Relaxed structures from a DFT study of a Si dangling bond (backed by three Si) near the interface of Al2O3/SiO2 on Si(001)

They can include metastable forms and reference structures, such as a clean host or a free molecule. Learned potentials proposed many of the starting structures, and made any amorphous part.

A periodic cell (Al84H7O238Si236, net moment 1 μB), relaxed in HSE06:
565
Lattice="10.8885 10.8885 0 -10.8885 10.8885 0 -0.3053 0.1939 35.7492" pbc="T T T"
Si -3.796 7.088 0.095
Si 7.083 7.086 0.098
Si 1.057 6.579 0.288
Si 1.062 17.457 0.287
Si -1.639 9.375 0.411
Si 9.246 9.368 0.404
Si -4.265 12.032 0.43
Si 6.616 12.032 0.44
Si -1.048 4.284 0.527
Si -1.043 15.166 0.532
Si -6.561 9.953 0.557
Si 4.322 9.954 0.564
Si -8.877 12.691 0.61
Si 2.007 12.686 0.629
Si -7.285 14.461 0.586
Si 3.612 14.451 0.55
Si -5.402 8.164 1.539
Si 5.486 8.168 1.544
Si -2.715 5.53 1.606
Si 2.699 5.462 1.613
Si 2.695 16.329 1.618
Si -2.713 16.418 1.602
Si 0.005 19.099 1.645
Si 0.002 8.213 1.653
Si -5.429 13.627 1.727
Si 5.448 13.614 1.746
Si 0.163 2.729 1.754
Si -2.734 10.898 1.787
Si 8.156 10.895 1.783
Si 0.162 13.617 1.772
Si -8.015 11.039 2.008
Si 2.872 11.035 2.022
Si -6.775 6.819 2.927
Si 4.116 6.826 2.933
Si -1.291 1.382 3.037
Si -4.052 4.155 2.992
Si -1.355 6.856 3.048
Si -9.506 9.558 3.05
Si -1.295 12.269 3.046
Si -4.048 15.048 2.991
Si -1.352 17.745 3.045
Si 1.423 4.148 3.127
Si -4.096 9.498 3.072
Si 6.794 9.501 3.074
Si 1.38 9.556 3.059
Si 1.418 15.039 3.145
Si 4.234 12.35 3.32
Si -6.652 12.357 3.3
Si -2.669 2.776 4.361
Si -5.422 5.496 4.367
Si 0.001 5.487 4.429
Si -8.116 8.175 4.361
Si -2.698 8.199 4.433
Si 2.772 8.175 4.368
Si -10.855 10.917 4.426
Si 0.03 10.916 4.433
Si -2.672 13.665 4.364
Si -5.422 16.384 4.367
Si -0.001 16.379 4.435
Si -2.695 19.087 4.431
Si -5.356 10.869 4.518
Si 5.535 10.868 4.527
Si -8.098 13.719 4.517
Si 2.786 13.716 4.531
Si -1.34 4.111 5.785
Si -4.065 6.837 5.766
Si 1.403 6.837 5.754
Si -6.782 9.528 5.795
Si 4.107 9.527 5.801
Si -1.333 9.565 5.789
Si -9.489 12.296 5.782
Si -3.982 12.285 5.779
Si 1.395 12.293 5.79
Si 6.911 12.286 5.781
Si -1.342 15 5.788
Si -6.738 15.066 5.827
Si 4.152 15.067 5.831
Si -4.063 17.726 5.765
Si 1.404 17.729 5.755
Si -1.33 20.455 5.785
Si -2.702 5.484 7.132
Si 0.048 8.199 7.118
Si -8.136 10.922 7.131
Si 2.753 10.921 7.135
Si -5.371 13.645 7.117
Si 5.52 13.646 7.119
Si -2.703 16.373 7.134
Si 0.048 19.091 7.117
Si 0.041 2.76 7.154
Si 2.756 5.511 7.162
Si -5.409 8.185 7.16
Si 5.481 8.184 7.162
Si -2.659 10.935 7.167
Si 8.233 10.934 7.167
Si 0.038 13.649 7.158
Si 2.755 16.401 7.163
Si -1.298 1.389 8.523
Si -4.054 4.13 8.493
Si 1.405 4.133 8.52
Si -1.315 6.843 8.483
Si -6.784 6.855 8.531
Si 4.105 6.854 8.531
Si 1.402 9.549 8.485
Si -9.485 9.552 8.484
Si -4.036 9.562 8.51
Si 6.855 9.563 8.509
Si -6.749 12.289 8.464
Si -1.301 12.277 8.525
Si 4.14 12.289 8.466
Si -4.055 15.018 8.492
Si 1.405 15.023 8.521
Si -1.314 17.733 8.482
Si -2.671 2.787 9.822
Si -5.436 10.907 9.847
Si 5.454 10.907 9.847
Si -8.077 13.661 9.847
Si -2.673 13.676 9.823
Si 2.812 13.661 9.847
Si -5.437 5.468 9.863
Si 0.043 5.514 9.881
Si -8.143 8.216 9.884
Si -2.654 8.2 9.87
Si 2.746 8.215 9.885
Si -10.83 10.884 9.857
Si 0.058 10.883 9.857
Si -5.437 16.356 9.864
Si 0.042 16.404 9.881
Si -2.653 19.089 9.871
Si -9.422 12.243 11.138
Si 1.466 12.242 11.137
Si -4.066 12.318 11.118
Si 6.824 12.318 11.117
Si -1.331 4.14 11.202
Si -4.063 6.833 11.18
Si -1.332 15.029 11.202
Si -4.063 17.721 11.18
Si 1.399 6.878 11.281
Si -6.786 9.549 11.255
Si -1.258 9.517 11.265
Si 4.103 9.549 11.255
Si -6.783 15.04 11.286
Si 4.106 15.04 11.286
Si 1.399 17.767 11.281
Si -1.257 20.406 11.265
Si 0.128 2.748 12.414
Si -2.681 10.977 12.415
Si 8.208 10.978 12.415
Si 0.128 13.636 12.413
Si -2.737 5.489 12.559
Si -5.417 8.149 12.579
Si 5.472 8.149 12.579
Si -8.151 10.918 12.609
Si 2.737 10.918 12.608
Si -5.366 13.645 12.555
Si 5.523 13.645 12.554
Si -2.737 16.378 12.559
Si 2.728 5.53 12.685
Si 2.728 16.419 12.685
Si 0.089 8.184 12.758
Si 0.089 19.073 12.758
Si -1.28 1.446 13.699
Si -4.024 9.628 13.745
Si 6.865 9.628 13.744
Si -1.28 12.334 13.698
Si 1.295 4.091 13.93
Si -6.764 12.311 13.873
Si 4.125 12.311 13.871
Si 1.295 14.979 13.929
Si -4.019 4.087 13.968
Si -1.381 6.735 14.008
Si -4.019 14.976 13.968
Si -1.381 17.623 14.008
Si -6.727 6.838 14.098
Si 4.162 6.838 14.099
Si -9.431 9.635 14.156
Si 1.458 9.635 14.156
Si -2.219 3.065 15.084
Si -2.497 8.511 15.085
Si -5.481 10.816 15.108
Si 5.407 10.817 15.107
Si -2.219 13.953 15.083
Si -2.497 19.4 15.085
Si -0.546 4.864 15.207
Si -0.324 10.836 15.219
Si 10.565 10.836 15.219
Si -7.965 13.846 15.175
Si 2.923 13.846 15.175
Si -0.546 15.752 15.206
Si -7.7 8.559 15.419
Si 3.189 8.559 15.42
O -1.275 9.53 15.37
Si -5.637 16.003 15.351
Si 5.251 16.003 15.351
O -1.275 20.419 15.37
O -6.505 9.641 15.6
O 4.383 9.641 15.599
O -6.862 14.964 15.598
O 4.027 14.964 15.597
H -4.835 11.422 16.298
H 6.054 11.422 16.297
O -2.591 13.119 16.467
O 8.298 13.12 16.468
H -0.155 5.181 16.608
O -3.157 8.336 16.576
O 7.731 8.337 16.576
O -8.554 13.264 16.583
O 2.336 13.263 16.582
H -0.155 16.069 16.608
O -0.451 0.663 16.692
O -0.451 11.552 16.691
O -5.102 5.371 16.864
O -5.101 16.26 16.864
O -8.004 8.197 17.004
O 2.886 8.197 17.005
Si -1.699 12.23 17.502
Si 9.19 12.23 17.503
Si -2.799 7.823 18.038
Si -2.799 18.713 18.039
O -3.007 6.243 18.055
O -3.006 17.132 18.055
O -7.062 10.41 18.234
O 3.829 10.409 18.235
Si -8.309 13.273 18.169
Si 2.581 13.271 18.168
Si -4.385 5.424 18.299
O -2.566 11.175 18.346
O 8.322 11.175 18.347
Si -4.384 16.313 18.299
Si -7.651 8.911 18.41
Si 3.238 8.91 18.411
O -1.069 2.437 18.514
O -6.74 12.898 18.54
O 4.149 12.896 18.54
O -1.069 13.326 18.513
O -1.31 8.054 18.628
O -1.31 18.944 18.628
O 2.311 3.836 18.856
O -9.259 12.185 18.882
O 1.63 12.184 18.882
O 2.312 14.723 18.855
O -3.955 4.021 18.978
O -3.953 14.91 18.977
O -3.804 8.658 19.122
O 7.085 8.658 19.123
O -9.055 9.044 19.232
O 1.835 9.045 19.233
Si -6.563 11.49 19.308
Si 4.327 11.49 19.309
O -5.19 6.162 19.442
O 5.7 6.161 19.442
O -6.696 8.238 19.467
O 4.193 8.237 19.469
Al -3.285 10.362 19.682
Al 7.604 10.362 19.683
O -5.057 11.125 19.883
O 5.832 11.125 19.884
Al -5.163 7.758 20.037
Al 5.727 7.757 20.038
Si -0.938 2.718 20.071
Si -0.938 13.606 20.07
O 0.102 3.913 20.288
Si -1.212 8.02 20.256
O 0.103 14.801 20.287
Si -1.212 18.909 20.256
Si 1.717 4.031 20.355
Si 1.718 14.918 20.354
Si -3.819 3.797 20.573
O -1.716 9.548 20.617
O 9.173 9.548 20.618
Al -9.351 11.909 20.576
Al 1.538 11.908 20.576
Si -3.818 14.685 20.573
O -7.402 11.588 20.744
O 3.487 11.588 20.744
O -0.344 1.329 20.817
O -2.347 3.096 20.751
Si 1.561 8.776 20.773
O -0.344 12.217 20.816
O -2.347 13.984 20.751
Si 1.561 19.664 20.771
O -1.966 6.801 20.906
O 0.261 7.885 20.865
O -1.967 17.69 20.907
O 0.262 18.773 20.865
O 2.164 5.412 20.965
O -4.981 13.698 21.045
O 5.907 13.698 21.046
O 2.166 16.299 20.963
O 2.144 2.664 21.246
O 2.144 13.551 21.246
O -3.093 11.354 21.282
O 7.797 11.354 21.284
Al -4.654 12.061 21.411
Al 6.235 12.06 21.414
O -9.506 10.268 21.495
O 1.383 10.268 21.497
Al -1.407 10.978 21.642
Al 9.482 10.978 21.644
O -3.73 5.033 21.651
O -4.871 8.099 21.702
O 6.02 8.096 21.703
O -3.73 15.921 21.651
O 2.536 8.15 21.924
O 2.537 19.039 21.922
Al -2.081 5.617 22.16
Al 2.866 6.384 22.179
Al -7.345 12.804 22.236
Al 3.544 12.803 22.236
Al -2.081 16.506 22.16
Al 2.866 17.273 22.178
O 4.488 5.825 22.527
O 4.488 16.715 22.526
O -5.749 12.029 22.785
O 5.139 12.028 22.787
O -1.026 4.516 22.902
O -1.025 15.405 22.901
Al -4.617 5.912 23.082
Al -8.546 9.92 23.062
Al 2.344 9.918 23.065
Al -4.618 16.8 23.082
Al -5.323 8.637 23.241
Al 5.567 8.637 23.241
O -0.904 10.884 23.249
O 9.986 10.883 23.251
O -8.297 11.704 23.381
O 2.593 11.703 23.382
O 3.349 14.041 23.55
O -2.821 6.417 23.564
O -6.857 9.528 23.563
O 4.033 9.527 23.561
O -7.54 14.042 23.551
O -2.822 17.305 23.564
O 2.333 5.829 23.785
O 2.331 16.716 23.783
Al 4.001 4.757 23.942
Al 4.001 15.644 23.939
O -4.496 9.996 24.1
O 6.392 9.996 24.102
O -5.02 15.404 24.09
O 5.87 15.402 24.087
Al -5.966 10.998 24.176
Al 4.921 10.997 24.177
O 0.498 2.457 24.259
O -5.073 7.273 24.278
O 5.815 7.273 24.28
O 0.498 13.346 24.258
Al -0.771 3.737 24.386
Al -0.772 14.625 24.384
Al -0.711 1.152 24.492
O -0.147 7.52 24.479
Al -0.712 12.041 24.49
Al -8.688 13.068 24.526
Al 2.2 13.068 24.525
O -0.15 18.408 24.476
O -9.229 9.414 24.616
O 1.662 9.412 24.62
Al -1.879 7.196 24.802
Al 1.038 17.162 24.849
Al -1.88 18.084 24.803
O -1.928 2.362 24.916
Al 1.042 6.275 24.853
O -1.929 13.251 24.915
O -2.05 8.936 25.031
O -2.052 19.824 25.033
Al -0.137 9.255 25.24
Al -0.138 20.144 25.239
O -0.057 4.965 25.429
O -0.06 15.853 25.428
Al -3.557 9.622 25.547
Al 7.33 9.622 25.549
O 4.087 4.703 25.719
Al -7.742 9.381 25.665
Al 3.146 9.377 25.674
O -11.006 11.035 25.736
O -0.116 11.036 25.733
O 4.089 15.592 25.716
O -6.732 10.949 25.756
O 4.156 10.946 25.759
Al -4.97 15.127 25.826
Al 5.92 15.127 25.824
O -7.121 7.759 25.92
O 3.77 7.756 25.931
Al -5.477 7.199 26.006
Al 5.415 7.2 26.007
O -5.112 13.193 25.991
O 5.778 13.192 25.991
Al -3.256 13.013 26.227
Al 7.633 13.013 26.229
O -8.227 13.062 26.23
O 2.663 13.062 26.228
O -3.182 11.121 26.322
O 7.707 11.12 26.324
O -3.292 3.92 26.404
O -3.293 14.809 26.403
O 1.5 6.544 26.541
O -2.038 6.744 26.526
O 1.495 17.435 26.536
O -2.041 17.63 26.527
O -4.643 8.666 26.628
O 6.247 8.665 26.631
O -4.602 5.85 26.718
O -4.605 16.738 26.723
Al -6.569 12.594 26.835
Al 4.321 12.593 26.836
O -0.152 9.062 27.048
O -0.152 19.947 27.047
Al 0.277 5.345 27.214
Al 0.276 16.235 27.213
Al 3.317 4.686 27.265
Al -2.908 5.382 27.33
O -8.388 9.203 27.322
O 2.5 9.199 27.331
Al 3.319 15.576 27.262
Al -2.911 16.269 27.332
Al -10.718 10.982 27.475
Al 0.172 10.985 27.472
Al 2.639 18.328 27.543
O 1.638 4.212 27.573
Al 2.641 7.436 27.556
O 1.64 15.104 27.568
O -0.063 2.058 27.716
Al -1.289 7.926 27.735
O -0.06 12.95 27.705
Al -1.291 18.813 27.734
O -1.236 4.512 27.826
O -1.239 15.401 27.828
Al 1.658 2.405 27.886
Al 1.66 13.295 27.881
O 3.898 6.185 27.986
O -2.777 12.787 27.969
O 8.11 12.787 27.971
O -6.713 14.196 28.006
O 4.178 14.197 28.003
O 3.902 17.082 27.969
Al -2.761 10.957 28.071
Al 8.125 10.958 28.074
O -9.123 11.457 28.075
O 1.766 11.458 28.072
O -2.703 8.904 28.243
O 8.184 8.895 28.25
Al -1.423 2.859 28.439
Al 6.405 8.749 28.439
Al -4.483 8.756 28.434
O -6.528 11.585 28.414
O 4.36 11.585 28.416
Al -1.42 13.745 28.436
O -0.319 6.615 28.491
Al -7.855 10.346 28.497
Al 3.033 10.348 28.501
O -0.322 17.503 28.492
O -1.104 10.842 28.722
O 9.781 10.83 28.721
O -6.248 9.021 28.885
O 4.644 9.02 28.89
O -4.219 10.709 29.002
O 6.669 10.708 29.004
O -2.803 5.755 29.338
O -4.844 7.133 29.428
O 6.041 7.125 29.44
O 2.319 7.23 29.429
O -2.809 16.631 29.353
O 2.32 18.122 29.415
O 2.257 2.72 29.692
Al -0.983 5.298 29.669
Al -6.755 6.716 29.69
Al 4.128 6.704 29.71
Si -5.421 11.576 29.712
Si 5.468 11.576 29.715
O 2.257 13.609 29.685
Al -0.986 16.183 29.669
Al -6.854 14.141 29.779
Al 4.035 14.143 29.777
O -1.528 3.553 30.057
O -1.517 14.432 30.056
O -8.052 9.873 30.205
O 2.839 9.873 30.21
O -5.532 13.081 30.228
O 5.355 13.081 30.227
O 0.808 15.724 30.242
O 0.807 4.835 30.252
Si -0.927 10.749 30.368
Si 9.951 10.745 30.369
O 4.111 15.896 30.437
O 4.104 4.994 30.462
Si -3.771 6.473 30.467
Si -6.569 9.228 30.513
Si 4.322 9.226 30.517
Si -3.78 17.349 30.482
O -1.193 9.21 30.714
O -10.325 11.053 30.701
O 0.574 11.061 30.702
Al 1.233 17.582 30.734
O -1.216 20.101 30.732
Al 1.238 6.691 30.752
Si 1.377 3.433 30.946
O -5.739 10.542 30.945
O 5.15 10.542 30.948
O -1.945 11.805 30.944
O 8.932 11.81 30.928
Si 1.386 14.328 30.94
O -0.62 6.634 31.002
O -0.62 17.522 30.998
O -6.547 7.806 31.174
O 4.34 7.807 31.183
O -3.018 7.64 31.284
O -3.02 18.505 31.306
Al -1.458 2.501 31.479
Al -9.182 10.119 31.517
Al 1.711 10.123 31.523
Al -1.443 13.388 31.483
Si -1.471 7.905 31.584
Si -1.474 18.786 31.593
O 0.258 2.671 31.746
O -4.304 5.602 31.729
O -4.338 16.487 31.742
O 0.273 13.57 31.754
O 2.689 3.593 31.947
O 2.713 14.493 31.925
Si 3.376 5.06 32.018
O 2.248 6.143 32.047
O 1.199 8.44 31.956
Si 3.385 15.971 31.99
O 2.24 17.034 32.03
O 1.196 19.327 31.951
O -2.583 2.866 32.679
O -8.284 10.94 32.719
O 2.606 10.945 32.727
O -2.57 13.769 32.677
O -1.057 8.057 33.14
O 4.464 16.205 33.13
O -1.051 18.932 33.147
O 4.448 5.255 33.176
Si -4.838 5.557 33.295
Si -4.856 16.43 33.315
Si 0.514 8.377 33.465
Si 0.521 19.256 33.466
O 0.642 9.896 33.995
O 0.648 20.774 33.999
Si -3.147 3.121 34.115
O -4.265 4.282 34.055
Si -3.133 14.006 34.117
O -4.241 15.175 34.075
Si -8.873 10.778 34.188
Si 2.012 10.783 34.194
O -4.565 6.791 34.326
O 6.293 6.787 34.336
O 1.139 7.371 34.551
O 1.149 18.249 34.55
O -3.855 12.735 34.812
O 7.025 12.746 34.825
O -9.31 12.169 34.876
O 1.576 12.17 34.889
H 3.651 14.871 34.879
O -1.93 3.623 35.041
H -1.421 10.31 34.999
H 9.462 10.302 34.99
O -7.867 9.842 35.055
O 3.012 9.843 35.064
O -1.915 14.487 35.053
O 7.876 8.447 35.569
O -3.005 8.452 35.574
O -0.334 5.609 35.677
O -5.712 11.149 35.72
O 5.17 11.15 35.723
O -0.333 16.49 35.674
